Crystal record: ZrFeOs2B2 (Cmmm)

ZrFeOs2B2 was modelled from ZrFe3B2 (P6/mmm; itself a constructed crystal) by replacing 66.7% of the Fe by Os in an ordered pattern.

How was it computed?
PBEsol: plane-wave DFT (our DFT code), gave the structure
HSE06: hybrid DFT (our DFT code), at the PBEsol geometry
MACE-MPA-0: machine-learned potential, relaxed for itself
r2SCAN: meta-GGA DFT (Quantum ESPRESSO), at the PBEsol geometry

Computing times, on virtual CPUs of a shared AMD EPYC server
Method | k-points | One run
PBEsol (our DFT code) | 9×9×13 | 85 s on 1 CPU
r2SCAN (Quantum ESPRESSO) | 9×9×13 | not given
MS-B86bl (VASP) | 9×9×13 | not given
HSE06 (our DFT code) | 7×7×11 | 42 s on 8 CPUs
MACE-MPA-0 | n/a | under 1 s on 1 CPU
PBEsol+DMFT (w2dynamics) | 16×10×10 | not given
One run is the wall time to compute the 6-atom cell from scratch, at fixed geometry with those k-points, plus any analysis of its bands, orbitals and charges, which differs between methods. DMFT's k-points and times are for primitive cells, which can have fewer atoms, and one run covers its bands and all the iterations of its loop.

A machine-learned potential finds that this structure, once disturbed, distorts and gains at least 17 meV per atom. HSE06 tends to make a metal's bands too wide and its moments too large, so a GGA is often nearer to measurement. The density of states is a broadened average over interpolated bands, and can be 20% or more from the value at the Fermi level itself. The spins were started parallel, and another order may lie lower.

What does the calculation predict?
Property | Method and value
Formation energy (eV/atom) | PBEsol gives −0.417, MACE-MPA-0 gives −0.386
Spin moment per atom (μB) | PBEsol gives 0.22, HSE06 gives 0.45, r2SCAN gives 0.41
Volume per atom (Å³) | PBEsol gives 11.93, MACE-MPA-0 gives 12.19
Bulk modulus (GPa) | MACE-MPA-0 gives 230
Density of states within 0.4 eV of E_F (states/eV per atom) | PBEsol gives 0.70, HSE06 gives 0.25, r2SCAN gives 0.47

It has no band gap in PBEsol, and the states at the Fermi level are mainly Os d and Fe d. It has none in HSE06 either. Dynamical mean-field theory (PBEsol+DMFT in w2dynamics; U = 6.6 eV and J = 0.82 eV on Fe d) describes the paramagnet at 600 K. Such results depend on U and J. The paramagnet is a metal whose quasiparticles are damped, so its mass enhancement is rough. It has a mass enhancement of 1.7 and unscreened d moments of up to 0.9 μB.

What is known of its stability?
At 0 K, PBEsol finds it unstable, with imaginary vibration at the zone centre (down to 50i cm⁻¹).

Where are the atoms?
The crystal is orthorhombic (Cmmm). Its primitive cell in POSCAR format:
ZrFeOs2B2
1.0
5.1829 -0.1477 0
-2.7194 4.7101 0
0 0 2.9815
B Os Fe Zr
2 2 1 1
Direct
0.3172 0.6586 0
0.6828 0.3414 0
0.5 0 0.5
0.5 0.5 0.5
0 0.5 0.5
0 0 0